Relaxed structures: P-3m1 ZrS2(0001) on P-3m1 Ag2BaS2(0001)

4 cells of ZrS2(0001) on 3 of Ag2BaS2(0001), with [2-1-10] along [1-100]; the film is strained by +2.5% and +2.5% in the plane and −1.3% along its normal. The learned potential PET-MAD placed the film on the substrate, for up to three pairs of terminations. DFT then relaxed up to 6 Å on each side of the interface, with the rest of the substrate held and the rest of the film rigid, and the same atoms of each slab alone.

The interface (24 Ag, 12 Ba, 56 S and 16 Zr atoms), relaxed in r2SCAN+rVV10:
108
Lattice="0 7.5389 0 -6.5289 -3.7695 0 0 0 64" pbc="T T F"
Ag -6.527 1.256 7.4
Ag -2.175 1.256 7.4
Ag -4.351 5.025 7.4
S -6.527 -1.257 7.873
S -4.351 2.513 7.873
S -2.175 6.282 7.873
Ba -4.35 0 9.802
Ba -6.527 3.77 9.802
Ba -2.174 3.77 9.802
S -6.526 1.255 11.645
S -2.174 1.255 11.645
S -4.35 5.025 11.645
Ag -2.176 -1.256 12.529
Ag -4.353 2.513 12.529
Ag 0 2.513 12.529
Ag -4.353 -2.513 14.309
Ag -2.176 1.256 14.309
Ag 0 5.026 14.309
S -2.176 -1.256 15.177
S -4.353 2.513 15.177
S 0 2.513 15.177
Ba -4.353 0 17.02
Ba 0 0 17.02
Ba -2.176 3.769 17.02
S -4.353 -2.513 18.863
S -2.176 1.256 18.863
S 0 5.026 18.863
Ag -2.176 -1.256 19.732
Ag -4.353 2.513 19.732
Ag 0 2.513 19.732
Ag -4.353 -2.513 21.512
Ag -2.176 1.256 21.512
Ag 0 5.026 21.512
S -2.176 -1.256 22.38
S -4.353 2.513 22.38
S 0 2.513 22.38
Ba -4.353 0 24.223
Ba 0 0 24.223
Ba -2.176 3.769 24.223
S -4.353 -2.513 26.066
S -2.176 1.256 26.066
S 0 5.026 26.066
Ag -2.176 -1.256 26.934
Ag -4.353 2.513 26.934
Ag 0 2.513 26.934
Ag -4.353 -2.513 28.715
Ag -2.176 1.256 28.715
Ag 0 5.026 28.715
S -6.524 -1.258 29.581
S -2.176 -1.25 29.581
S -4.356 2.511 29.581
Ba -6.527 -3.768 31.442
Ba -4.352 0.002 31.447
Ba -2.175 3.772 31.422
S -2.173 1.292 33.317
S -4.325 5.011 33.319
S -0.026 5.016 33.319
Ag -6.515 -1.263 34.01
Ag -2.173 -1.238 34.011
Ag -4.364 2.51 34.016
S -5.45 -1.801 36.516
S -2.153 0.048 36.518
S -5.406 1.979 36.515
S -2.159 3.845 36.505
Zr -6.512 -3.692 37.917
Zr -3.241 -1.813 37.929
Zr -6.52 0.073 37.929
Zr -3.246 1.968 37.926
S -4.335 0.078 39.309
S -1.073 1.965 39.321
S -4.331 3.846 39.319
S -1.071 5.727 39.321
S -5.421 -1.806 42.305
S -2.157 0.079 42.305
S -5.421 1.964 42.305
S -2.157 3.848 42.305
Zr -6.51 -3.69 43.705
Zr -3.245 -1.805 43.705
Zr -6.51 0.08 43.705
Zr -3.245 1.965 43.705
S -4.335 0.08 45.105
S -1.071 1.964 45.105
S -4.335 3.849 45.105
S -1.071 5.734 45.105
S -5.421 -1.806 48.083
S -2.157 0.079 48.083
S -5.421 1.964 48.083
S -2.157 3.848 48.083
Zr -6.51 -3.69 49.483
Zr -3.245 -1.805 49.483
Zr -6.51 0.08 49.483
Zr -3.245 1.965 49.483
S -4.335 0.08 50.883
S -1.071 1.964 50.883
S -4.335 3.849 50.883
S -1.071 5.734 50.883
S -5.425 -1.799 53.822
S -2.16 0.086 53.822
S -5.425 1.97 53.822
S -2.16 3.855 53.822
Zr -6.515 -3.69 55.219
Zr -3.251 -1.805 55.219
Zr -6.515 0.079 55.219
Zr -3.251 1.964 55.219
S -4.335 0.086 56.614
S -1.071 1.971 56.614
S -4.335 3.856 56.614
S -1.071 5.741 56.614

The strained slab of P-3m1 ZrS2(0001) alone (32 S and 16 Zr atoms), relaxed in r2SCAN+rVV10:
48
Lattice="0 7.5389 0 -6.5289 -3.7695 0 0 0 33.6" pbc="T T F"
S -5.42 -1.801 6.783
S -2.156 0.084 6.783
S -5.42 1.968 6.783
S -2.156 3.853 6.783
Zr -6.505 -3.689 8.181
Zr -3.241 -1.804 8.181
Zr -6.505 0.08 8.181
Zr -3.241 1.965 8.181
S -4.332 0.084 9.577
S -1.068 1.968 9.577
S -4.332 3.853 9.577
S -1.068 5.738 9.577
S -5.419 -1.801 12.507
S -2.155 0.083 12.507
S -5.419 1.968 12.507
S -2.155 3.853 12.507
Zr -6.508 -3.685 13.907
Zr -3.243 -1.8 13.907
Zr -6.508 0.084 13.907
Zr -3.243 1.969 13.907
S -4.333 0.084 15.308
S -1.069 1.969 15.308
S -4.333 3.853 15.308
S -1.069 5.738 15.308
S -5.419 -1.801 18.285
S -2.155 0.083 18.285
S -5.419 1.968 18.285
S -2.155 3.853 18.285
Zr -6.508 -3.685 19.685
Zr -3.243 -1.8 19.685
Zr -6.508 0.084 19.685
Zr -3.243 1.969 19.685
S -4.333 0.084 21.085
S -1.069 1.969 21.085
S -4.333 3.853 21.085
S -1.069 5.738 21.085
S -5.423 -1.795 24.024
S -2.158 0.09 24.024
S -5.423 1.975 24.024
S -2.158 3.86 24.024
Zr -6.513 -3.686 25.421
Zr -3.249 -1.801 25.421
Zr -6.513 0.084 25.421
Zr -3.249 1.969 25.421
S -4.333 0.091 26.817
S -1.069 1.976 26.817
S -4.333 3.861 26.817
S -1.069 5.745 26.817
